Relaxed surfaces of MgGeV2O8 (P-4)

Miller indices refer to the conventional cell with roughly a = 5.3 Å, c = 8.3 Å. A slab's termination, or an adsorbate's site, needn't be the most stable one. Unless it was free, the lattice is the bulk crystal's, which may come from another functional.

A (001) slab (4 Ge, 4 Mg, 32 O and 8 V atoms), relaxed in r2SCAN:
48
Lattice="7.6161 0 0 0 7.6161 0 0 0 30.9749" pbc="T T F"
O 1.634 1.524 8.211
O 5.815 4.91 8.418
Mg 7.408 1.443 8.788
O 3.022 3.668 9.04
O 6.417 7.509 8.968
V 2.247 2.376 9.517
V 5.885 6.007 9.564
O 0.474 2.737 10.148
O 4.251 6.267 10.272
O 3.241 1.383 10.614
O 7.009 5.399 10.833
Ge 7.583 3.872 11.41
Ge 3.783 7.53 11.37
O 5.184 0.354 12.33
O 6.302 3.057 12.259
O 1.412 4.16 12.341
O 2.466 6.922 12.345
V 5.794 1.708 13.298
V 1.997 5.53 13.333
O 7.072 1.16 14.181
O 3.283 4.99 14.205
O 4.618 2.249 14.316
O 0.804 6.022 14.356
Mg 0.161 7.492 15.449
Mg 3.993 3.686 15.456
O 1.573 0.618 16.548
O 5.426 4.424 16.536
O 2.673 3.065 16.736
O 6.442 6.907 16.736
V 2.088 1.785 17.59
V 5.883 5.611 17.582
O 4.462 6.063 18.538
O 3.403 1.158 18.598
O 0.71 2.291 18.593
O 7.231 5.02 18.598
Ge 7.523 3.548 19.486
Ge 3.856 7.362 19.537
O 6.002 2.957 20.061
O 2.397 6.803 20.3
O 5.128 0.204 20.628
O 1.052 4.026 20.751
V 5.399 1.836 21.335
V 1.404 5.8 21.39
O 3.902 2.37 21.941
O 0.106 6.565 21.865
Mg 2.341 3.345 22.116
O 6.506 1.762 22.473
O 2.253 5.186 22.697

A (001) slab (2 Ge, 2 Mg, 16 O and 4 V atoms), relaxed in r2SCAN with the first 9 atoms held:
24
Lattice="5.3854 0 0 0 5.3854 0 0 0 29.7762" pbc="T T F"
V 2.693 0 12.14
O 3.944 0.492 13.09
O 1.442 4.893 13.09
Mg 0 0 14.289
O 0.492 1.442 15.487
O 4.893 3.944 15.487
V 0 2.693 16.438
O 4.032 2.122 17.436
O 1.353 3.263 17.436
O 0.46 1.496 7.194
O 4.925 3.889 7.194
V 0 2.693 8.201
O 4.037 2.115 9.251
O 1.348 3.27 9.251
Ge 2.693 2.693 10.159
O 2.142 1.362 11.176
O 3.243 4.023 11.176
Ge 2.693 2.693 18.35
O 2.132 1.36 19.361
O 3.254 4.025 19.361
V 2.693 0 20.318
O 3.936 0.523 21.306
O 1.45 4.863 21.306
Mg 0 0 22.389

A (110) slab (3 Ge, 3 Mg, 24 O and 6 V atoms), relaxed in r2SCAN with the first 14 atoms held:
36
Lattice="7.6161 0 0 0 8.2074 0 0 0 25.8562" pbc="T T F"
O 1.367 7.009 10.96
O 5.159 3.147 11.088
Mg 0 0 11.632
Ge 3.808 4.104 11.632
O 2.457 3.147 12.175
O 6.249 7.009 12.303
O 0.672 1.199 12.999
O 4.352 5.061 12.982
V 1.904 2.149 13.536
V 5.712 6.058 13.536
O 3.136 1.199 14.072
O 7.072 5.061 14.089
O 5.176 7.009 14.768
O 1.351 3.147 14.896
O 1.769 1.991 8.471
O 6.414 2.916 8.475
O 2.182 6.781 8.471
Mg 2.739 0.412 8.789
Ge 0.466 2.8 9.166
O 4.535 0.9 9.32
O 0.74 4.48 9.63
V 5.626 2.058 9.812
V 1.843 5.873 9.834
O 7.284 1.515 10.314
O 3.365 5.132 10.277
Ge 7.576 4.084 15.498
Mg 3.808 0.021 15.58
O 6.166 3.153 15.811
O 2.611 6.804 16.014
O 4.22 1.419 16.819
O 3.559 4.221 16.759
O 0.616 4.956 16.82
V 4.82 2.977 17.029
V 2.345 5.508 17.061
O 5.38 3.119 18.509
O 2.496 6.036 18.549

A (210) slab (5 Ge, 5 Mg, 40 O and 10 V atoms), relaxed in r2SCAN with the first 24 atoms held:
60
Lattice="8.2074 0 0 0 12.0421 0 0 0 25.794" pbc="T T F"
O 1.199 8.564 11.035
O 7.009 10.719 11.019
Ge 4.104 1.204 11.154
V 2.149 7.225 11.154
O 7.009 3.732 11.289
O 1.199 5.886 11.273
O 3.147 2.314 12.097
O 5.061 0.261 12.263
Mg 0 4.817 12.358
V 6.058 10.838 12.358
O 5.061 9.372 12.453
O 3.147 7.32 12.62
O 1.199 3.747 13.443
O 7.009 5.902 13.428
V 2.149 2.408 13.562
Ge 4.104 8.429 13.562
O 1.199 1.07 13.682
O 7.009 10.957 13.697
O 3.147 9.539 14.505
O 5.061 7.487 14.672
Mg 0 0 14.767
V 6.058 6.021 14.767
O 5.061 4.555 14.861
O 3.147 2.503 15.028
O 5.496 9.241 6.487
O 4.458 7.054 7.664
V 4.967 8.844 7.913
O 2.316 1.03 8.135
O 2.765 4.495 8.343
O 3.739 10.299 8.3
Mg 1.594 2.935 8.368
Ge 3.935 5.711 8.677
O 7.734 3.081 8.842
V 2.57 11.524 8.823
O 6.299 8.918 8.956
O 1.115 10.758 8.979
O 5.416 4.803 9.248
V 6.373 3.419 9.793
Mg 8.012 9.535 9.799
O 3.286 6.879 9.902
O 5.167 2.069 10.055
O 3.079 12.025 10.475
O 7.098 1.548 15.394
O 1.436 11.145 15.898
Ge 4.033 3.647 15.964
O 7.005 6.363 16.075
V 2.548 9.938 16.092
O 1.716 8.648 16.721
V 6.736 1.9 16.929
O 2.772 4.348 16.929
O 5.239 2.784 16.978
O 4.127 10.438 17.012
Mg 8.172 7.615 17.061
Ge 5.831 10.57 17.213
O 6.897 9.289 17.27
O 6.409 0.142 17.538
O 8.016 2.902 17.491
V 1.198 4.292 17.869
O 0.622 5.855 17.88
O 1.567 3.92 19.355

A (112) slab (4 Ge, 4 Mg, 32 O and 8 V atoms), relaxed in r2SCAN with the first 20 atoms held:
48
Lattice="7.6161 0 0 0 11.1968 0 0 0 25.8267" pbc="T T F"
O 7.072 8.054 10.883
O 6.249 10.697 10.899
O 6.945 2.644 11.035
O 6.265 5.363 10.97
Mg 0 0.836 11.222
Ge 0 6.434 11.222
V 5.712 9.162 11.156
V 5.712 3.706 11.288
O 5.176 9.02 12.706
O 0.544 6.217 12.863
O 0.672 0.784 13.04
O 5.159 3.512 12.964
O 3.264 5.464 13.674
O 2.441 8.107 13.69
O 3.136 0.054 13.826
O 2.457 2.773 13.761
V 1.904 6.572 13.947
Ge 3.808 3.844 14.013
Mg 3.808 9.442 14.013
V 1.904 1.116 14.079
O 0.657 0.24 7.514
O 0.506 6.089 7.594
O 2.288 2.341 8.069
O 3.069 5.479 8.124
O 3.436 10.86 8.156
O 2.142 8.244 8.255
V 1.863 0.737 8.429
V 1.757 6.451 8.489
Mg 3.393 3.696 8.665
Ge 3.283 9.34 8.833
O 4.331 8.755 10.044
O 1.488 0.464 10.077
O 4.484 3.416 10.219
O 1.378 6.133 10.217
O 1.348 6.411 15.493
O 4.292 3.651 15.661
O 4.633 9.526 15.711
O 1.277 0.857 15.77
O 7.103 2.975 16.217
Ge 7.375 1.317 16.408
Mg 7.474 6.981 16.564
O 6.203 5.596 16.709
O 7.146 8.794 16.688
V 5.662 4.016 16.767
V 5.723 9.693 16.994
O 6.259 0.343 17.156
O 5.253 3.626 18.239
O 5.044 9.228 18.357
